Relaxed structures: P63/mmc Ti2AlN(0001) on Fm-3m Al(100)

16 cells of Ti2AlN(0001) on 15 of Al(100), with [2-1-10] along [03-5]; the film is strained by +0.3% and −3.5% in the plane and +1.1% along its normal. The learned potential PET-MAD placed the film on the substrate, for up to three pairs of terminations. DFT then relaxed up to 6 Å on each side of the interface, with the rest of the substrate held and the rest of the film rigid, and the same atoms of each slab alone.

The interface (122 Al, 32 N and 64 Ti atoms), relaxed in r2SCAN+rVV10:
218
Lattice="2.8127 11.2508 0 -11.2508 -2.8127 0 0 0 38.4" pbc="T T F"
Al -9.847 -1.41 7.246
Al -7.034 -1.41 7.246
Al -9.847 1.403 7.246
Al -7.034 1.403 7.246
Al -4.221 1.403 7.246
Al -1.409 1.403 7.246
Al -7.034 4.216 7.246
Al -4.221 4.216 7.246
Al -1.409 4.216 7.246
Al -7.034 7.028 7.246
Al -4.221 7.028 7.246
Al -1.409 7.028 7.246
Al 1.404 7.028 7.246
Al -1.409 9.841 7.246
Al 1.404 9.841 7.246
Al -8.441 -0.002 9.276
Al -5.628 -0.002 9.276
Al -2.815 -0.002 9.276
Al -0.002 -0.002 9.276
Al -8.441 2.811 9.276
Al -5.628 2.811 9.276
Al -2.815 2.811 9.276
Al -0.002 2.811 9.276
Al -8.441 5.624 9.276
Al -5.628 5.624 9.276
Al -2.815 5.624 9.276
Al -0.002 5.624 9.276
Al -5.628 8.436 9.276
Al -2.815 8.436 9.276
Al -0.002 8.436 9.276
Al -9.845 -1.407 11.29
Al -7.032 -1.407 11.29
Al -9.845 1.406 11.29
Al -7.032 1.406 11.29
Al -4.219 1.406 11.29
Al -1.407 1.406 11.29
Al -7.032 4.219 11.29
Al -4.219 4.219 11.29
Al -1.407 4.219 11.29
Al -7.032 7.032 11.29
Al -4.219 7.032 11.29
Al -1.407 7.032 11.29
Al 1.406 7.031 11.29
Al -1.407 9.844 11.29
Al 1.406 9.844 11.29
Al -2.818 5.62 13.236
Al -0.014 5.646 13.234
Al -2.792 8.425 13.234
Al -11.207 -2.768 13.317
Al -8.485 -0.047 13.269
Al -5.63 -0.004 13.255
Al -2.789 0.012 13.296
Al -8.442 2.808 13.255
Al -5.641 2.798 13.279
Al -2.817 2.809 13.286
Al 0.011 2.806 13.264
Al -8.426 5.65 13.295
Al -5.629 5.621 13.286
Al -5.632 8.449 13.264
Al 0.017 8.456 13.262
Al -6.954 -1.509 15.145
Al -9.947 1.484 15.145
Al -7.145 1.294 15.181
Al -1.48 4.301 15.228
Al -4.137 6.958 15.228
Al -4.252 1.339 15.261
Al -1.291 1.524 15.276
Al -7.099 4.186 15.261
Al -4.283 4.155 15.269
Al -1.407 7.031 15.272
Al -6.915 7.148 15.276
Al 1.346 7.112 15.281
Al -1.326 9.784 15.281
Al 1.517 9.955 15.335
Al -9.687 -1.249 15.619
Al -0.864 3.163 17.545
Al -3.037 5.402 17.461
Al -0.179 5.944 17.471
Al -5.275 7.574 17.545
Al -2.494 8.259 17.471
Al 0.353 8.791 17.502
Al -7.359 -0.884 17.598
Al -4.532 -0.176 17.572
Al -1.698 0.375 17.595
Al -9.322 1.079 17.598
Al -6.507 1.931 17.589
Al -3.732 2.608 17.557
Al -8.614 3.906 17.572
Al -5.83 4.706 17.557
Al -8.063 6.739 17.595
Ti -2.562 3.769 19.741
Ti 0.251 4.442 19.741
Ti -4.668 5.876 19.741
Ti -1.858 6.58 19.706
Ti 0.95 7.269 19.743
Ti -3.995 8.689 19.741
Ti -1.169 9.387 19.743
Ti -8.908 -0.47 19.799
Ti -6.085 0.248 19.773
Ti -3.28 0.949 19.77
Ti -0.466 1.637 19.798
Ti -8.19 2.353 19.773
Ti -5.376 3.062 19.773
Ti -7.489 5.158 19.769
Ti -6.801 7.972 19.798
Ti 1.641 10.079 19.761
N -5.613 -1.392 20.944
N -2.805 -0.69 20.95
N -2.087 2.127 20.939
N -9.83 2.825 20.944
N -4.195 4.243 20.941
N -1.386 4.946 20.927
N -9.127 5.633 20.95
N -6.31 6.35 20.939
N -3.492 7.052 20.927
N -0.687 7.751 20.925
N -11.245 -2.807 20.962
N -8.422 -2.098 20.966
N -10.536 0.016 20.966
N -7.726 0.712 20.952
N -4.907 1.425 20.959
N -7.013 3.531 20.959
Ti -10.06 -1.622 22.137
Ti -7.242 -0.918 22.131
Ti -4.432 -0.212 22.126
Ti -1.622 0.49 22.131
Ti -9.356 1.196 22.131
Ti -6.539 1.899 22.136
Ti -3.723 2.607 22.127
Ti -0.917 3.311 22.122
Ti -8.65 4.005 22.126
Ti -5.831 4.715 22.127
Ti -3.017 5.421 22.106
Ti -0.213 6.12 22.108
Ti -7.948 6.816 22.131
Ti -5.127 7.52 22.122
Ti -2.318 8.225 22.108
Ti 0.489 8.927 22.117
Al -8.866 -0.429 24.376
Al -6.054 0.274 24.376
Al -3.241 0.977 24.376
Al -0.428 1.681 24.376
Al -8.163 2.384 24.376
Al -5.35 3.087 24.376
Al -2.538 3.79 24.376
Al 0.275 4.493 24.376
Al -7.46 5.197 24.376
Al -4.647 5.9 24.376
Al -1.834 6.603 24.376
Al 0.978 7.306 24.376
Al -6.757 8.009 24.376
Al -3.944 8.712 24.376
Al -1.131 9.415 24.376
Al 1.681 10.119 24.376
Ti -10.047 -1.608 26.595
Ti -7.234 -0.905 26.595
Ti -4.422 -0.201 26.595
Ti -1.609 0.502 26.595
Ti -9.344 1.205 26.595
Ti -6.531 1.908 26.595
Ti -3.719 2.611 26.595
Ti -0.906 3.314 26.595
Ti -8.641 4.018 26.595
Ti -5.828 4.721 26.595
Ti -3.015 5.424 26.595
Ti -0.203 6.127 26.595
Ti -7.938 6.83 26.595
Ti -5.125 7.534 26.595
Ti -2.312 8.237 26.595
Ti 0.5 8.94 26.595
N -11.223 -2.784 27.776
N -8.411 -2.081 27.776
N -5.598 -1.378 27.776
N -2.785 -0.675 27.776
N -10.52 0.029 27.776
N -7.707 0.732 27.776
N -4.895 1.435 27.776
N -2.082 2.138 27.776
N -9.817 2.841 27.776
N -7.004 3.544 27.776
N -4.192 4.247 27.776
N -1.379 4.951 27.776
N -9.114 5.654 27.776
N -6.301 6.357 27.776
N -3.488 7.06 27.776
N -0.676 7.763 27.776
Ti -8.883 -0.445 28.96
Ti -6.071 0.258 28.96
Ti -3.258 0.961 28.96
Ti -0.445 1.664 28.96
Ti -8.18 2.368 28.96
Ti -5.367 3.071 28.96
Ti -2.555 3.774 28.96
Ti 0.258 4.477 28.96
Ti -7.477 5.18 28.96
Ti -4.664 5.883 28.96
Ti -1.852 6.587 28.96
Ti 0.961 7.29 28.96
Ti -6.774 7.993 28.96
Ti -3.961 8.696 28.96
Ti -1.148 9.399 28.96
Ti 1.664 10.102 28.96
Al -10.063 -1.626 31.204
Al -7.25 -0.923 31.204
Al -4.438 -0.219 31.204
Al -1.625 0.484 31.204
Al -9.36 1.187 31.204
Al -6.547 1.89 31.204
Al -3.735 2.593 31.204
Al -0.922 3.296 31.204
Al -8.657 4 31.204
Al -5.844 4.703 31.204
Al -3.031 5.406 31.204
Al -0.219 6.109 31.204
Al -7.954 6.812 31.204
Al -5.141 7.515 31.204
Al -2.328 8.219 31.204
Al 0.484 8.922 31.204

The strained slab of P63/mmc Ti2AlN(0001) alone (32 Al, 32 N and 64 Ti atoms), relaxed in r2SCAN+rVV10:
128
Lattice="2.8127 11.2508 0 -11.2508 -2.8127 0 0 0 25.6" pbc="T T F"
Ti -8.903 -0.467 7.091
Ti -6.091 0.236 7.091
Ti -3.278 0.939 7.091
Ti -0.465 1.643 7.091
Ti -8.2 2.346 7.091
Ti -5.387 3.049 7.091
Ti -2.575 3.752 7.091
Ti 0.238 4.455 7.091
Ti -7.497 5.158 7.091
Ti -4.684 5.862 7.091
Ti -1.872 6.565 7.091
Ti 0.941 7.268 7.091
Ti -6.794 7.971 7.091
Ti -3.981 8.674 7.091
Ti -1.169 9.377 7.091
Ti 1.644 10.081 7.091
N -11.242 -2.806 8.245
N -8.43 -2.103 8.245
N -5.617 -1.4 8.245
N -2.804 -0.696 8.245
N -10.539 0.007 8.245
N -7.726 0.71 8.245
N -4.914 1.413 8.245
N -2.101 2.116 8.245
N -9.836 2.819 8.245
N -7.023 3.522 8.245
N -4.211 4.226 8.245
N -1.398 4.929 8.245
N -9.133 5.632 8.245
N -6.32 6.335 8.245
N -3.507 7.038 8.245
N -0.695 7.742 8.245
Ti -10.067 -1.63 9.423
Ti -7.254 -0.927 9.423
Ti -4.441 -0.224 9.423
Ti -1.629 0.479 9.423
Ti -9.364 1.182 9.423
Ti -6.551 1.885 9.423
Ti -3.738 2.589 9.423
Ti -0.926 3.292 9.423
Ti -8.66 3.995 9.423
Ti -5.848 4.698 9.423
Ti -3.035 5.401 9.423
Ti -0.222 6.104 9.423
Ti -7.957 6.808 9.423
Ti -5.145 7.511 9.423
Ti -2.332 8.214 9.423
Ti 0.481 8.917 9.423
Al -8.877 -0.441 11.68
Al -6.064 0.262 11.68
Al -3.252 0.965 11.68
Al -0.439 1.668 11.68
Al -8.174 2.372 11.68
Al -5.361 3.075 11.68
Al -2.548 3.778 11.68
Al 0.264 4.481 11.68
Al -7.471 5.184 11.68
Al -4.658 5.887 11.68
Al -1.845 6.59 11.68
Al 0.967 7.294 11.68
Al -6.768 7.997 11.68
Al -3.955 8.7 11.68
Al -1.142 9.403 11.68
Al 1.671 10.106 11.68
Ti -10.058 -1.62 13.899
Ti -7.245 -0.917 13.899
Ti -4.432 -0.214 13.899
Ti -1.62 0.489 13.899
Ti -9.355 1.193 13.899
Ti -6.542 1.896 13.899
Ti -3.729 2.599 13.899
Ti -0.917 3.302 13.899
Ti -8.652 4.005 13.899
Ti -5.839 4.708 13.899
Ti -3.026 5.412 13.899
Ti -0.213 6.115 13.899
Ti -7.948 6.818 13.899
Ti -5.136 7.521 13.899
Ti -2.323 8.224 13.899
Ti 0.49 8.928 13.899
N -11.234 -2.796 15.08
N -8.421 -2.093 15.08
N -5.609 -1.39 15.08
N -2.796 -0.687 15.08
N -10.531 0.016 15.08
N -7.718 0.719 15.08
N -4.905 1.423 15.08
N -2.093 2.126 15.08
N -9.828 2.829 15.08
N -7.015 3.532 15.08
N -4.202 4.235 15.08
N -1.39 4.938 15.08
N -9.125 5.642 15.08
N -6.312 6.345 15.08
N -3.499 7.048 15.08
N -0.687 7.751 15.08
Ti -8.894 -0.457 16.264
Ti -6.081 0.246 16.264
Ti -3.269 0.949 16.264
Ti -0.456 1.652 16.264
Ti -8.191 2.355 16.264
Ti -5.378 3.058 16.264
Ti -2.565 3.761 16.264
Ti 0.247 4.465 16.264
Ti -7.488 5.168 16.264
Ti -4.675 5.871 16.264
Ti -1.862 6.574 16.264
Ti 0.95 7.277 16.264
Ti -6.785 7.981 16.264
Ti -3.972 8.684 16.264
Ti -1.159 9.387 16.264
Ti 1.653 10.09 16.264
Al -10.074 -1.638 18.508
Al -7.261 -0.935 18.508
Al -4.448 -0.232 18.508
Al -1.636 0.471 18.508
Al -9.371 1.175 18.508
Al -6.558 1.878 18.508
Al -3.745 2.581 18.508
Al -0.933 3.284 18.508
Al -8.667 3.987 18.508
Al -5.855 4.691 18.508
Al -3.042 5.394 18.508
Al -0.229 6.097 18.508
Al -7.964 6.8 18.508
Al -5.152 7.503 18.508
Al -2.339 8.206 18.508
Al 0.474 8.909 18.508
